Relaxed structures: Pmmn Cu3Sn(021) on Pm-3m Na3OCl(100)

2 cells of Cu3Sn(021) on 5 of Na3OCl(100), with [100] along [010]; the film is strained by +3.5% and +1.0% in the plane and −2.3% along its normal. The learned potential PET-MAD placed the film on the substrate, for up to three pairs of terminations. DFT then relaxed up to 6 Å on each side of the interface, with the rest of the substrate held and the rest of the film rigid, and the same atoms of each slab alone.

The strained slab of Pmmn Cu3Sn(021) alone (60 Cu and 20 Sn atoms), relaxed in r2SCAN+rVV10:
80
Lattice="4.4327 0 0 0 22.1636 0 0 0 24" pbc="T T F"
Sn 2.22 8.712 6.986
Sn 2.209 19.794 6.984
Cu 2.214 3.274 7.224
Cu 2.218 14.361 7.22
Cu 2.211 0.406 7.317
Cu 2.221 5.995 7.285
Cu 2.22 11.491 7.316
Cu 2.211 17.079 7.284
Sn 4.432 1.846 7.468
Sn 0.004 12.931 7.47
Cu 0.009 4.64 7.788
Cu 0.005 7.218 7.767
Cu 0.006 10.216 7.754
Cu 0.009 15.725 7.786
Cu 4.428 18.304 7.764
Cu 4.428 21.294 7.751
Cu 2.235 1.808 9.405
Sn 2.231 4.584 9.432
Cu 2.233 7.374 9.435
Cu 2.233 10.17 9.358
Cu 2.232 12.894 9.405
Sn 2.235 15.668 9.431
Cu 2.249 18.457 9.437
Cu 2.25 21.251 9.36
Cu 0.024 0.495 9.999
Sn 0.019 8.761 9.998
Cu 0.019 11.582 10.001
Sn 0.036 19.842 9.998
Cu 0.018 3.03 10.053
Cu 0.015 6.061 10.052
Cu 0.018 14.116 10.053
Cu 0.022 17.142 10.052
Cu 2.237 6.11 11.612
Cu 2.237 17.192 11.613
Sn 2.238 0.445 11.665
Cu 2.238 3.156 11.69
Cu 2.237 8.74 11.678
Sn 2.238 11.527 11.664
Cu 2.238 14.239 11.688
Cu 2.246 19.822 11.679
Cu 0.021 1.877 12.345
Sn 0.021 4.615 12.334
Cu 0.021 12.959 12.345
Sn 0.021 15.697 12.334
Cu 0.023 7.391 12.356
Cu 0.021 10.005 12.365
Cu 0.023 18.473 12.356
Cu 0.021 21.087 12.365
Cu 2.238 2 13.919
Cu 2.233 10.045 13.91
Cu 2.238 13.081 13.919
Cu 2.233 21.127 13.91
Cu 2.237 4.53 13.986
Sn 2.239 7.343 13.96
Cu 2.237 15.612 13.986
Sn 2.239 18.425 13.96
Sn 0.018 0.432 14.548
Sn 0.018 11.514 14.548
Cu 0.021 3.229 14.586
Cu 0.021 5.951 14.633
Cu 0.019 8.734 14.566
Cu 0.021 14.31 14.586
Cu 0.021 17.032 14.633
Cu 0.019 19.816 14.566
Cu 2.235 0.372 16.199
Cu 2.233 5.903 16.223
Cu 2.235 8.875 16.22
Cu 2.235 11.454 16.199
Cu 2.233 16.984 16.223
Cu 2.235 19.957 16.22
Sn 2.233 3.18 16.522
Sn 2.233 14.262 16.522
Cu 0.017 4.625 16.677
Cu 0.018 10.105 16.708
Cu 0.017 15.707 16.677
Cu 0.018 21.187 16.708
Cu 0.018 1.751 16.76
Cu 0.018 12.833 16.76
Sn 0.014 7.391 17.023
Sn 0.014 18.473 17.023

The interface (25 Cl, 60 Cu, 75 Na, 25 O and 20 Sn atoms), relaxed in r2SCAN+rVV10:
205
Lattice="4.4327 0 0 0 22.1636 0 0 0 46.08" pbc="T T F"
Na 2.219 0 6.874
Na 0.001 2.216 6.876
O 2.213 2.216 6.912
Na 2.219 4.433 6.874
Na 0.001 6.649 6.876
O 2.213 6.649 6.912
Na 2.219 8.866 6.874
Na 0.001 11.082 6.876
O 2.213 11.081 6.912
Na 2.219 13.298 6.874
Na 0.001 15.514 6.876
O 2.213 15.514 6.912
Na 2.219 17.731 6.874
Na 0.001 19.947 6.876
O 2.213 19.947 6.912
Cl 4.425 0.006 9.074
Na 2.211 2.211 9.124
Cl 4.425 4.439 9.074
Na 2.211 6.644 9.124
Cl 4.425 8.871 9.074
Na 2.211 11.077 9.124
Cl 4.425 13.304 9.074
Na 2.211 15.509 9.124
Cl 4.425 17.737 9.074
Na 2.211 19.942 9.124
Na 2.216 0 11.342
Na 0 2.216 11.342
O 2.216 2.216 11.342
Na 2.216 4.433 11.342
Na 0 6.649 11.342
O 2.216 6.649 11.342
Na 2.216 8.865 11.342
Na 0 11.082 11.342
O 2.216 11.082 11.342
Na 2.216 13.298 11.342
Na 0 15.514 11.342
O 2.216 15.514 11.342
Na 2.216 17.731 11.342
Na 0 19.947 11.342
O 2.216 19.947 11.342
Cl 0 0 13.559
Na 2.216 2.216 13.559
Cl 0 4.433 13.559
Na 2.216 6.649 13.559
Cl 0 8.865 13.559
Na 2.216 11.082 13.559
Cl 0 13.298 13.559
Na 2.216 15.514 13.559
Cl 0 17.731 13.559
Na 2.216 19.947 13.559
Na 2.216 0 15.775
Na 0 2.216 15.775
O 2.216 2.216 15.775
Na 2.216 4.433 15.775
Na 0 6.649 15.775
O 2.216 6.649 15.775
Na 2.216 8.865 15.775
Na 0 11.082 15.775
O 2.216 11.082 15.775
Na 2.216 13.298 15.775
Na 0 15.514 15.775
O 2.216 15.514 15.775
Na 2.216 17.731 15.775
Na 0 19.947 15.775
O 2.216 19.947 15.775
Cl 0 0 17.991
Na 2.216 2.216 17.991
Cl 0 4.433 17.991
Na 2.216 6.649 17.991
Cl 0 8.865 17.991
Na 2.216 11.082 17.991
Cl 0 13.298 17.991
Na 2.216 15.514 17.991
Cl 0 17.731 17.991
Na 2.216 19.947 17.991
Na 2.216 0 20.208
Na 0 2.216 20.208
O 2.216 2.216 20.208
Na 2.216 4.433 20.208
Na 0 6.649 20.208
O 2.216 6.649 20.208
Na 2.216 8.865 20.208
Na 0 11.082 20.208
O 2.216 11.082 20.208
Na 2.216 13.298 20.208
Na 0 15.514 20.208
O 2.216 15.514 20.208
Na 2.216 17.731 20.208
Na 0 19.947 20.208
O 2.216 19.947 20.208
Na 2.218 2.162 22.437
Cl 0.002 4.443 22.372
Na 2.221 6.674 22.414
Cl 0.001 8.921 22.42
Na 2.22 11.021 22.44
Cl 0.001 13.28 22.416
Na 2.222 15.521 22.403
Cl 0.001 17.705 22.369
Na 2.217 20.046 22.418
Cl 0.001 22.153 22.394
Na 2.22 13.307 24.5
Na 2.221 17.727 24.496
Na 0.005 2.217 24.635
Na 2.222 4.439 24.561
Na 0.005 6.639 24.582
O 2.222 6.672 24.615
Na 0.004 15.549 24.596
O 2.221 15.502 24.616
Na 0.002 19.979 24.586
O 2.219 19.955 24.63
O 2.221 2.21 24.67
Na 2.223 8.879 24.724
Na 0.004 11.059 24.657
O 2.221 11.103 24.703
Na 2.222 0.002 24.798
Cl 0.005 4.452 26.429
Cl 0.002 17.767 26.417
Cl 0.008 0.031 26.716
Cl 0.008 8.705 26.724
Cl 0.006 13.379 26.709
Na 2.224 6.664 26.83
Na 2.224 15.431 26.835
Na 2.213 19.635 26.822
Na 2.222 2.343 26.925
Na 2.22 11.376 26.914
Cu 0.012 0.229 29.111
Sn 0.011 5.473 29.328
Cu 0.012 8.242 29.252
Cu 0.013 13.765 29.267
Sn 0.012 16.58 29.348
Cu 0.012 11.09 29.443
Cu 0.011 2.8 29.484
Cu 0.013 19.37 29.561
Sn 2.228 9.657 29.824
Sn 2.229 20.856 29.831
Cu 2.229 1.463 29.972
Cu 2.228 3.979 29.996
Cu 2.228 6.987 29.984
Cu 2.229 12.452 29.989
Cu 2.229 14.996 30.003
Cu 2.229 18.14 30.024
Cu 0.013 7.087 31.517
Sn 0.013 1.299 31.568
Cu 0.013 9.652 31.581
Sn 0.013 12.463 31.596
Cu 0.014 18.068 31.612
Cu 0.013 20.762 31.629
Cu 0.014 4.106 31.704
Cu 0.014 15.153 31.662
Sn 2.231 5.548 32.223
Sn 2.23 16.585 32.218
Cu 2.23 2.805 32.277
Cu 2.23 8.357 32.29
Cu 2.229 10.918 32.294
Cu 2.23 13.88 32.28
Cu 2.23 19.451 32.287
Cu 2.23 22.008 32.309
Cu 0.014 2.837 33.835
Cu 0.014 13.934 33.849
Cu 0.015 5.498 33.904
Sn 0.014 8.314 33.893
Cu 0.014 11.029 33.919
Cu 0.014 16.576 33.905
Sn 0.014 19.39 33.917
Cu 0.014 22.108 33.915
Sn 2.23 1.387 34.568
Cu 2.232 4.163 34.59
Cu 2.23 6.777 34.6
Cu 2.23 9.731 34.58
Sn 2.23 12.469 34.568
Cu 2.232 15.245 34.59
Cu 2.23 17.859 34.6
Cu 2.23 20.813 34.58
Cu 0.01 6.817 36.144
Cu 0.01 17.899 36.144
Cu 0.013 1.302 36.221
Sn 0.015 4.115 36.194
Cu 0.014 9.853 36.154
Cu 0.013 12.384 36.221
Sn 0.015 15.197 36.194
Cu 0.014 20.935 36.154
Cu 2.23 0.001 36.821
Cu 2.228 5.506 36.8
Sn 2.227 8.286 36.783
Cu 2.23 11.082 36.821
Cu 2.228 16.588 36.8
Sn 2.227 19.367 36.783
Cu 2.23 2.723 36.867
Cu 2.23 13.805 36.867
Cu 0.011 8.226 38.434
Cu 0.011 19.307 38.434
Cu 0.009 2.675 38.457
Cu 0.011 5.647 38.454
Cu 0.009 13.756 38.457
Cu 0.011 16.729 38.454
Sn 0.009 11.034 38.757
Sn 0.009 22.116 38.757
Cu 2.226 1.397 38.912
Cu 2.227 6.877 38.942
Cu 2.226 12.479 38.912
Cu 2.227 17.959 38.942
Cu 2.227 9.605 38.994
Cu 2.227 20.686 38.994
Sn 2.223 4.163 39.258
Sn 2.223 15.245 39.258
